Relaxed structures from a DFT study of one impact of a neutral 5 eV Cl atom on Si(100)-(2×1), with one F on each dimer atom; incident along the normal, on a line that passes 1.31 Å from Si 2.5 Å below the top and 0.63 Å from Si 3.9 Å below the top

They can include metastable forms, forms that only their symmetry keeps from distorting, and reference structures, such as a clean host or a free molecule. Many lattices were held, and may come from another functional. Learned potentials proposed many of the starting structures, and made any amorphous part.

A slab after an impact (1 Cl, 16 F, 32 H and 144 Si atoms), relaxed in r2SCAN with the first 64 atoms held:
193
Lattice="10.8715 10.8715 0 -10.8715 10.8715 0 0 0 27.2" pbc="T T F"
H 0.805 0.805 2.004
H 1.912 1.912 2.004
H -1.914 3.522 2
H 3.523 3.523 2.004
H -0.804 4.632 2
H 4.63 4.63 2.004
H -4.63 6.241 2.004
H 0.804 6.24 2
H 6.241 6.241 2.004
H -3.523 7.348 2.004
H 1.914 7.35 2
H 7.348 7.348 2.004
H -7.35 8.957 2
H -1.912 8.959 2.004
H 3.522 8.957 2
H 8.959 8.959 2.004
H -6.24 10.068 2
H -0.806 10.066 2.004
H 4.632 10.068 2
H 10.066 10.066 2.004
H -4.632 11.675 2
H 0.805 11.677 2.004
H 6.24 11.675 2
H -3.522 12.786 2
H 1.912 12.784 2.004
H 7.35 12.786 2
H -1.914 14.393 2
H 3.523 14.395 2.004
H -0.804 15.503 2
H 4.63 15.502 2.004
H 0.804 17.111 2
H 1.914 18.221 2
Si 0 0 2.927
Si -2.718 2.718 2.927
Si 2.718 2.718 2.927
Si -5.436 5.436 2.927
Si 0 5.436 2.927
Si 5.436 5.436 2.927
Si -8.154 8.154 2.927
Si -2.718 8.154 2.927
Si 2.718 8.154 2.927
Si 8.154 8.154 2.927
Si -5.436 10.872 2.927
Si 0 10.872 2.927
Si 5.436 10.872 2.927
Si -2.718 13.589 2.927
Si 2.718 13.589 2.927
Si 0 16.307 2.927
Si -1.359 1.359 4.286
Si -4.077 4.077 4.286
Si 1.359 4.077 4.286
Si -6.795 6.795 4.286
Si -1.359 6.795 4.286
Si 4.077 6.795 4.286
Si -9.513 9.513 4.286
Si -4.077 9.513 4.286
Si 1.359 9.513 4.286
Si 6.795 9.513 4.286
Si -6.795 12.231 4.286
Si -1.359 12.231 4.286
Si 4.077 12.231 4.286
Si -4.077 14.948 4.286
Si 1.359 14.948 4.286
Si -1.359 17.666 4.286
Si -2.717 5.434 5.633
Si -5.436 8.155 5.649
Si 0.001 8.152 5.631
Si 5.435 8.153 5.649
Si -8.155 10.872 5.632
Si -2.719 10.871 5.649
Si 2.716 10.871 5.629
Si 8.153 10.872 5.649
Si -5.437 13.59 5.632
Si 5.435 13.592 5.628
Si -2.72 16.307 5.628
Si 2.717 16.307 5.65
Si 0.001 19.025 5.63
Si 0.001 2.717 5.651
Si 2.717 5.434 5.651
Si -0.001 13.59 5.65
Si -1.366 4.087 6.999
Si -4.066 6.784 6.994
Si 1.345 6.801 6.997
Si -6.805 9.524 6.996
Si -1.352 9.496 6.994
Si 4.061 9.519 6.993
Si -9.502 12.22 7
Si -4.092 12.236 6.994
Si 1.367 12.216 6.994
Si 6.784 12.247 6.991
Si -6.786 14.936 7
Si 4.086 14.936 6.996
Si -1.376 14.958 6.992
Si -4.069 17.651 6.994
Si 1.347 17.677 6.994
Si -1.347 20.373 6.994
Si -5.418 5.417 8.347
Si -8.169 8.169 8.348
Si 0.013 10.848 8.346
Si 5.408 10.899 8.335
Si -2.744 13.605 8.344
Si -0.026 16.327 8.343
Si -2.696 18.999 8.344
Si -2.738 2.737 8.353
Si -0.016 5.451 8.36
Si -2.696 8.125 8.356
Si 2.696 8.169 8.353
Si -5.456 10.886 8.358
Si -8.13 13.563 8.359
Si 2.732 13.568 8.35
Si -5.416 16.286 8.358
Si 0.021 21.717 8.355
Si 1.368 4.074 9.646
Si 4.075 6.795 9.648
Si -4.084 9.494 9.642
Si 6.79 9.519 9.604
Si -1.372 12.222 9.629
Si 9.509 12.225 9.641
Si 1.342 14.943 9.627
Si 4.073 17.659 9.639
Si -4.069 4.092 9.765
Si -1.36 6.785 9.784
Si -9.497 9.512 9.769
Si 1.339 9.497 9.763
Si -6.794 12.224 9.785
Si 4.073 12.224 9.769
Si -4.088 14.928 9.77
Si -1.361 17.663 9.771
Si 5.439 8.182 10.934
Si 8.137 10.858 10.941
Si -0.017 13.582 10.948
Si 2.7 16.299 10.947
Si 0 2.712 10.954
Si 2.731 5.428 10.977
Si -5.437 8.13 10.976
Si -2.724 10.859 10.955
Si 2.686 10.872 11.133
Si 5.428 13.608 11.129
Si -2.71 16.28 11.136
Si 0.021 19.009 11.142
Si -2.721 5.434 11.177
Si -0.004 8.144 11.168
Si -8.147 10.86 11.169
Si -5.437 13.58 11.177
Si 1.311 1.414 12.414
Si -1.294 4.02 12.422
Si 1.407 6.722 12.429
Si 6.701 6.808 12.355
Si -6.742 9.441 12.437
Si 4.063 9.418 12.389
Si -1.423 9.557 12.423
Si 9.512 9.608 12.38
Si -4.028 12.155 12.43
Si 6.888 12.233 12.383
Si 1.281 12.272 12.414
Si -1.316 14.874 12.434
Si 4.004 14.992 12.405
Si 1.408 17.594 12.434
Si 4.029 4.121 12.456
Si -4.139 6.829 12.462
Si -0.484 0.524 13.62
Si -2.183 2.221 13.619
Si 2.209 3.209 13.618
Si 0.508 4.915 13.62
Si 4.936 5.942 13.621
Si 3.207 7.61 13.624
Si 8.002 8.301 13.556
Si -3.221 8.65 13.627
Si -4.937 10.349 13.628
Si 5.589 10.713 13.558
Si -0.513 11.359 13.617
Si -2.224 13.061 13.621
Si 2.21 14.064 13.602
Si 0.505 15.772 13.609
Si 4.905 16.777 13.621
Si 3.215 18.502 13.622
F 6.78 9.525 14.19
F 5.05 11.253 14.954
F 2.551 2.8 15.137
F 0.128 5.273 15.144
F 5.427 5.671 15.131
F 2.842 7.99 15.144
F -2.816 8.308 15.147
F -0.122 10.99 15.135
F 10.749 10.985 15.135
F -2.603 13.42 15.145
F 8.293 13.441 15.141
F 2.57 13.671 15.122
F 0.156 16.095 15.15
F 5.203 16.324 15.137
F 2.827 18.855 15.144
F -5.318 10.707 15.15
Cl -2.172 18.448 15.318
